Relaxed structures from a DFT study of an O vacancy near the interface of amorphous HfO2 on amorphous InGaZnO4

They can include metastable forms and reference structures, such as a clean host or a free molecule. Learned potentials proposed many of the starting structures, and made any amorphous part.

A periodic cell (Ga40Hf80In40O319Zn40, charge +1, net moment 1 μB), relaxed in HSE06:
519
Lattice="11 11 0 -11 11 0 0 0 26.3517" pbc="T T T"
O 7.898 12.082 0.049
O -4.941 8.439 0.12
O 6.039 8.424 0.133
O -3.086 12.099 0.07
In -9.283 9.338 0.247
In 1.702 9.345 0.239
O 4.368 5.729 0.42
O 4.361 16.745 0.434
O -5.81 11.128 0.496
O 5.192 11.108 0.469
O 3.419 8.305 0.645
Ga 0.867 4.333 0.72
O -7.567 8.302 0.67
Ga 0.848 15.351 0.696
In -1.419 2.127 0.894
O -0.589 5.627 0.888
In -1.399 13.118 0.923
O -0.627 16.614 0.853
Zn 5.231 13.048 0.981
Zn -5.779 13.064 1.022
O 0.186 7.998 1.141
O 0.177 18.981 1.135
O -3.324 9.815 1.523
O 7.673 9.8 1.508
Zn -4.033 7.48 1.583
Zn 6.931 7.473 1.607
O -3.806 5.428 1.67
O -3.844 16.417 1.685
In -6.135 9.577 1.806
In 4.838 9.583 1.8
In -1.3 9.548 1.903
O -10.247 10.299 1.876
O 0.745 10.307 1.892
In -9.101 12.053 1.915
In 1.888 12.058 1.901
In -1.301 20.519 1.87
O 0.748 2.833 1.982
O 1.843 5.36 1.997
Zn 7.276 11.613 2.034
O 0.735 13.839 1.961
O 1.822 16.381 1.97
In 3.609 6.631 2.126
Zn -3.734 11.634 2.06
Ga -1.993 5.517 2.206
O -7.358 13.194 2.239
O 3.638 13.181 2.168
Ga -2.015 16.515 2.183
In 3.628 17.62 2.191
O -2.226 7.458 2.317
O -2.261 18.438 2.314
O -4.425 13.45 2.414
O 6.586 13.42 2.379
Ga 0.65 6.773 2.463
Ga 0.637 17.781 2.477
O -1.759 3.684 2.62
O -1.771 14.68 2.606
O -1.752 11.897 2.698
O 9.254 11.909 2.663
O -5.65 7.755 2.783
O 5.285 7.763 2.805
O -7.765 10.463 2.813
O 3.217 10.485 2.821
Zn 2.984 3.828 2.948
Zn 2.94 14.805 2.869
Zn 6.198 15.225 2.889
Zn -4.827 15.258 2.973
O 2 7.83 3.105
O 1.987 18.832 3.111
O -5.123 10.85 3.403
O 5.866 10.85 3.366
Ga 1.671 9.633 3.542
O 4.505 15.891 3.45
O 4.49 5.018 3.55
O -0.534 5.934 3.632
Ga -9.312 9.629 3.558
O -0.563 16.935 3.621
Zn -6.736 11.947 3.709
Zn 4.292 11.993 3.663
In 0.099 3.848 3.774
Zn 8.174 13.441 3.811
Zn -2.844 13.485 3.838
In 0.085 14.861 3.765
O -0.785 20.28 3.932
O -0.731 9.312 3.995
O -9.763 11.59 4.103
O 1.209 11.667 4.111
O -3.35 5.986 4.529
In -1.913 7.582 4.502
O -3.432 16.982 4.545
In -1.97 18.585 4.516
O 1.976 3.995 4.611
In 10.209 11.343 4.577
In -0.798 11.406 4.631
O 1.97 15.013 4.553
In -5.231 7.173 4.745
In 5.662 7.148 4.756
Ga -4.144 10.364 4.85
Ga 6.86 10.358 4.801
O 3.665 17.803 4.946
O -3.726 8.627 5.008
O 7.192 8.61 4.98
O -4.23 14.272 5.044
O 6.83 14.262 5.023
O -0.781 2.621 5.173
O 3.502 6.878 5.21
O 8.208 11.627 5.219
O -0.844 13.669 5.17
O -2.803 11.634 5.28
O 3.789 12.802 5.338
O -8.931 9.414 5.418
O 2.008 9.5 5.396
O -7.248 12.677 5.416
In 3.633 15.789 5.52
In 3.534 4.865 5.636
Ga -3.739 4.808 5.882
Ga -3.799 15.82 5.915
Zn 5.487 13.175 6.036
In -8.968 11.588 6.09
In 2.056 11.741 6.051
Zn -5.54 13.12 6.053
Ga 2.982 18.987 6.119
O -5.367 5.588 6.293
O 5.562 5.599 6.34
Ga 2.976 8.22 6.272
O -5.011 11.056 6.334
O 6.014 11.127 6.266
O -1.009 7.442 6.425
O -1.141 18.506 6.463
O -0.019 21.73 6.496
Zn 0.245 8.914 6.589
O -0.033 10.813 6.627
O -6.268 8.443 6.711
Zn 0.36 19.765 6.739
O 4.761 8.543 6.753
Ga -0.366 2.983 6.917
Ga -0.363 14.078 6.905
Ga -3.226 11.948 7.112
Ga 7.767 11.945 7.059
O 0.048 4.718 7.412
O -2.674 4.869 7.39
Ga 4.956 10.226 7.442
O 0.03 15.793 7.402
O -2.714 15.893 7.404
O 1.793 18.4 7.368
Ga -6.127 10.113 7.455
O 1.09 13.065 7.474
O 3.295 15.472 7.538
O 1.018 1.908 7.609
O 3.212 4.49 7.648
Ga -1.267 6.069 7.583
Ga -1.286 17.098 7.588
Zn -5.482 6.929 7.72
Zn 5.506 6.986 7.74
O -7.865 10.688 7.711
O 3.239 10.86 7.659
O -4.502 13.215 7.695
O 6.503 13.216 7.696
O -1.795 2.138 7.77
O 1.838 8.266 7.781
O -1.763 13.181 7.794
O 8.469 10.557 8.047
Zn 1.733 16.559 8.041
O -2.506 10.626 8.17
Zn 1.567 5.104 8.449
In 10.395 11.336 8.436
In -0.596 11.487 8.592
O -3.84 7.269 8.676
O 7.145 7.271 8.695
O 0.59 20.494 8.836
In -3.209 3.424 8.921
Ga 2.359 9.72 8.895
In -3.224 14.447 8.915
O -5.252 10.377 9.018
O 5.806 10.399 9.016
Zn 2.139 13.045 9.055
Zn 2.056 2.144 9.189
O 4.415 6.45 9.239
Ga 4.178 15.477 9.233
O 4.462 17.388 9.239
Ga 4.224 4.519 9.28
O -0.774 6.548 9.327
In -3.447 9.171 9.261
In 7.564 9.174 9.26
Ga -8.628 9.942 9.251
O -0.798 17.635 9.344
Zn -5.533 12.339 9.422
Zn 5.53 12.351 9.423
O 3.955 13.6 9.527
O 1.285 11.04 9.578
O -7.058 13.654 9.567
Ga -0.133 8.295 9.927
O -7.382 8.847 10.013
O 3.576 8.949 10.039
O -4.941 15.519 9.963
O 6.089 15.458 9.964
O 2.372 16.272 10.078
Ga -0.116 19.283 10.054
O 2.367 5.332 10.195
O -8.829 11.407 10.297
O 7.163 12.932 10.307
O -3.931 13.005 10.296
O 10.108 11.881 10.391
In -4.707 6.576 10.528
Ga 3.114 7.137 10.533
O -1.1 12.094 10.549
Ga 3.12 18.058 10.522
In 6.296 6.609 10.555
O -1.724 9.007 10.585
O -2.132 14.971 10.638
O -1.729 20.006 10.583
O -2.077 3.927 10.667
Ga -1.42 5.645 10.818
Ga -1.401 16.652 10.807
O 1.563 13.443 10.935
O 1.379 2.704 10.958
O 1.339 7.864 11.001
O 1.377 18.826 11.046
O -4.527 8.748 11.076
O 6.465 8.752 11.073
Ga -6.119 9.767 11.122
Ga 4.885 9.769 11.125
O 4.955 11.592 11.224
O -5.955 11.592 11.299
In -2.898 11.64 11.388
In 8.349 11.668 11.377
Zn 0.569 11.606 11.484
O -2.863 6.426 11.608
Zn -10.346 11.582 11.566
In -7.583 12.803 11.593
Ga 1.698 15.23 11.575
O -2.843 17.435 11.615
Ga 1.695 4.332 11.727
In 3.533 12.907 11.686
Zn -4.263 14.405 11.683
Zn 6.854 14.404 11.682
O -6.48 6.709 11.83
O 4.498 6.712 11.832
O -0.006 16.008 11.827
O -0.036 5.147 11.915
O 3.537 14.93 12.095
O 3.496 3.866 12.204
In -1.269 14.132 12.441
In -1.149 3.222 12.53
In -2.435 8.433 12.523
In -2.387 19.435 12.528
O 0.356 9.986 12.558
O 0.267 20.899 12.56
O -6.77 9.374 12.817
O 4.279 9.391 12.834
Ga 4.439 5.233 12.887
Ga 1.036 8.318 12.905
O -3.166 13.143 12.919
O 7.941 13.157 12.905
Ga 4.467 16.241 12.89
Ga 1.05 19.277 12.943
O -2.977 10.473 13.032
O 8.076 10.491 13.003
O 6.184 15.528 13.143
O -4.831 15.559 13.13
O -0.21 1.54 13.193
O -0.208 12.582 13.223
O -0.595 18.373 13.25
O -0.621 7.491 13.329
O -8.362 11.991 13.324
O 2.694 11.997 13.327
O 1.99 6.701 13.416
O 2.017 17.68 13.442
O 1.284 14.878 13.538
O 1.153 3.904 13.616
Zn -5.445 8.303 13.568
Zn 5.604 8.325 13.591
Zn -3.265 5.795 13.739
Zn -3.227 16.792 13.693
O -3.758 7.633 13.85
O 7.287 7.645 13.855
Zn -0.688 10.728 13.942
O -1.589 15.559 13.947
O -1.623 4.614 14.008
Zn 10.303 10.704 13.966
Hf 0.209 5.741 14.131
Hf 0.265 16.642 14.077
Zn -7.746 10.297 14.165
Zn 3.267 10.294 14.17
Hf 1.442 2.094 14.486
Hf 1.451 13.095 14.458
Hf 7.433 11.96 14.636
O 4.25 5.53 14.711
O 1.841 8.85 14.729
Hf -3.579 11.954 14.658
O 4.265 16.52 14.709
O 1.83 19.836 14.739
O -5.345 13.262 15.106
O 5.662 13.252 15.075
Hf 2.98 7.157 15.254
Hf 2.979 18.133 15.269
O -6.291 8.205 15.366
O 4.723 8.208 15.367
O -2.003 10.891 15.368
O 8.978 10.882 15.382
Hf -5.339 15.243 15.401
Hf 5.66 15.228 15.412
O -10.327 11.304 15.512
O 0.689 11.307 15.514
O -3.642 16.166 15.613
O -3.664 5.182 15.681
O -4.913 10.822 15.743
O 6.099 10.821 15.723
O -2.54 13.35 15.715
O 8.446 13.352 15.72
O 1.633 5.693 15.801
O 2.901 13.609 15.842
O 1.665 16.631 15.81
O -0.77 16.986 15.845
O 0.109 2.777 15.94
O -0.808 6.014 15.914
O -8.119 13.613 15.852
O 0.137 13.795 15.918
O -7.661 10.737 16.064
O 3.356 10.727 16.072
Hf -1.818 4.268 16.208
Hf -1.818 15.272 16.167
Hf -6.476 12.254 16.544
Hf 4.524 12.257 16.532
Hf -0.992 1.152 16.578
Hf -0.971 12.163 16.564
Hf -9.691 9.721 16.727
Hf 1.312 9.727 16.721
Hf -5.157 9.034 16.814
Hf 5.851 9.045 16.816
O -3.487 8.031 16.951
O 7.513 8.026 16.953
O 2.404 7.856 17.131
O -0.193 8.255 17.139
O 2.385 18.842 17.135
O -0.208 19.243 17.121
O -5.588 15.312 17.34
O 5.378 15.285 17.342
Hf 0.598 6.407 17.442
Hf 0.586 17.39 17.41
Hf 1.763 3.341 17.488
Hf 1.768 14.35 17.462
O -0.126 15.336 17.634
O -0.119 4.333 17.651
O -0.52 10.601 17.806
O 10.489 10.594 17.809
O -5.904 7.414 17.944
O 5.098 7.424 17.945
O -2.689 15.643 17.932
O -2.693 4.616 17.97
O -5.143 12.479 18.049
O 5.851 12.474 18.042
Hf -1.954 8.749 18.146
Hf -1.954 19.748 18.145
Hf -4.249 6.107 18.171
Hf -4.256 17.12 18.181
O -1.659 1.967 18.3
O -1.666 12.973 18.285
O -7.52 13.284 18.262
O 3.47 13.281 18.259
O -8.745 10.252 18.361
O 2.249 10.259 18.359
O 2.099 5.147 18.542
O -5.904 9.935 18.532
O 5.096 9.936 18.535
O 7.954 10.393 18.549
O 2.092 16.148 18.537
O -3.046 10.39 18.558
O 1.031 12.978 18.636
O 1.042 1.971 18.662
Hf -7.456 8.504 19.034
Hf 3.54 8.508 19.023
O -2.873 7.182 19.216
Hf -5.776 14.221 19.157
Hf 5.212 14.21 19.157
O -2.876 18.198 19.226
Hf -1.168 3.762 19.31
O -0.411 6.132 19.322
Hf -1.178 14.768 19.284
O -0.409 17.152 19.303
Hf -1.323 11.41 19.634
Hf 9.683 11.395 19.646
O -5.154 5.283 19.712
O 1.668 7.771 19.689
Hf -8.432 11.838 19.69
Hf 2.551 11.847 19.68
O -5.166 16.299 19.715
O 1.678 18.782 19.707
Hf -4.683 11.259 19.754
Hf 6.314 11.26 19.751
O -1.013 8.975 19.968
O -1.008 20 19.964
O -4.16 13.518 20.181
O 6.835 13.502 20.173
Hf 1.377 5.768 20.368
O -6.436 12.279 20.376
O 4.552 12.28 20.37
Hf 1.373 16.774 20.354
O -2.373 15.772 20.51
O -2.352 4.764 20.551
O -7.994 9.931 20.625
O 2.989 9.929 20.618
O -10.463 11.175 20.618
O 0.523 11.176 20.606
O -1.277 2.178 20.744
O 0.427 4.03 20.718
O -6.732 7.603 20.675
O 4.256 7.606 20.669
O -1.291 13.195 20.732
O 0.405 15.044 20.709
O -6.831 14.831 20.79
O 4.172 14.834 20.796
Hf -1.742 6.678 20.921
O -2.886 11.171 20.916
O 8.111 11.163 20.915
Hf -1.74 17.669 20.912
Hf 0.802 9.129 21.034
Hf 0.802 20.129 21.044
O -5.005 9.931 21.449
O 5.991 9.927 21.446
O -8.716 12.997 21.386
O 2.264 13.009 21.378
Hf 4.667 5.723 21.594
Hf 4.666 16.725 21.599
Hf -3.498 3.564 21.738
O 0.163 7.028 21.742
Hf -3.463 14.566 21.747
O 0.159 18.032 21.74
Hf 0.392 2.23 21.866
O -3.079 7.835 21.87
Hf 0.373 13.249 21.866
O -3.061 18.83 21.878
O 2.541 5.93 21.981
O 2.54 16.927 21.971
Hf 4.186 9.232 22.249
O -4.494 5.231 22.295
Hf -6.807 9.237 22.265
Hf -6.866 13.337 22.32
Hf 4.115 13.337 22.319
O -4.494 16.221 22.286
Hf -3.093 9.782 22.389
Hf 7.901 9.781 22.393
O 2.077 8.69 22.602
O -0.923 9.56 22.574
O 2.086 19.688 22.607
O -0.921 20.56 22.574
O 4.033 11.237 22.84
O -2.06 16.608 22.833
O -2.053 5.653 22.866
O -6.947 11.24 22.855
O -4.826 13.444 22.893
O 6.151 13.438 22.885
O -5.912 7.407 23.101
O 5.084 7.393 23.087
O -2.291 2.901 23.221
O 4.147 4.291 23.205
O -2.255 13.876 23.224
O 4.142 15.295 23.213
Hf 1.533 6.964 23.44
Hf 1.541 17.958 23.433
O 0.611 0.821 23.455
O 0.399 3.391 23.52
O 0.596 11.83 23.451
O 0.414 14.403 23.518
Hf -3.753 6.746 23.569
Hf -3.752 17.73 23.558
O -2.483 11.125 24.021
O 8.512 11.12 24.009
O -3.745 8.785 24.117
O 7.227 8.776 24.114
Hf -1.306 4.422 24.322
O -7.744 13.127 24.3
O 3.249 13.118 24.301
Hf -1.313 15.428 24.327
Hf -0.596 10.42 24.369
Hf 10.401 10.419 24.37
O -7.028 9.29 24.514
O 3.979 9.28 24.488
O 0.094 6.031 24.588
O -4.869 11.332 24.601
O 6.122 11.329 24.579
Hf -3.656 12.999 24.561
Hf 7.324 13.001 24.558
O 0.1 17.029 24.576
O 2.957 6.355 24.694
O 2.962 17.357 24.692
O -5.112 5.873 24.896
O 0.62 8.64 24.895
Hf 4.127 11.249 24.865
Hf -6.865 11.26 24.883
O -5.107 16.869 24.889
O 0.626 19.646 24.901
Hf 1.2 2.07 24.998
Hf 1.197 13.076 24.989
Hf 3.979 4.364 25.164
Hf 3.985 15.379 25.174
O -2.492 17.389 25.22
O -2.506 6.389 25.263
Hf -6.422 7.446 25.319
Hf 4.585 7.441 25.291
O -2.778 3.633 25.549
O -2.812 14.66 25.52
O 5.551 14.108 25.737
Hf -3.701 10.043 25.79
Hf 7.28 10.033 25.781
O -5.47 14.104 25.762
Hf -0.836 18.287 25.841
O -0.191 0.803 25.921
O -0.275 3.344 25.929
Hf -0.838 7.288 25.857
O -1.687 9.261 25.89
O -0.176 11.794 25.931
O -0.291 14.332 25.918
O -1.696 20.253 25.876
O 2.241 3.704 25.999
O 2.234 14.714 25.99
O -8.613 11.396 26.136
O 2.387 11.377 26.127
Zn -4.16 4.818 26.224
Zn -4.21 15.795 26.249
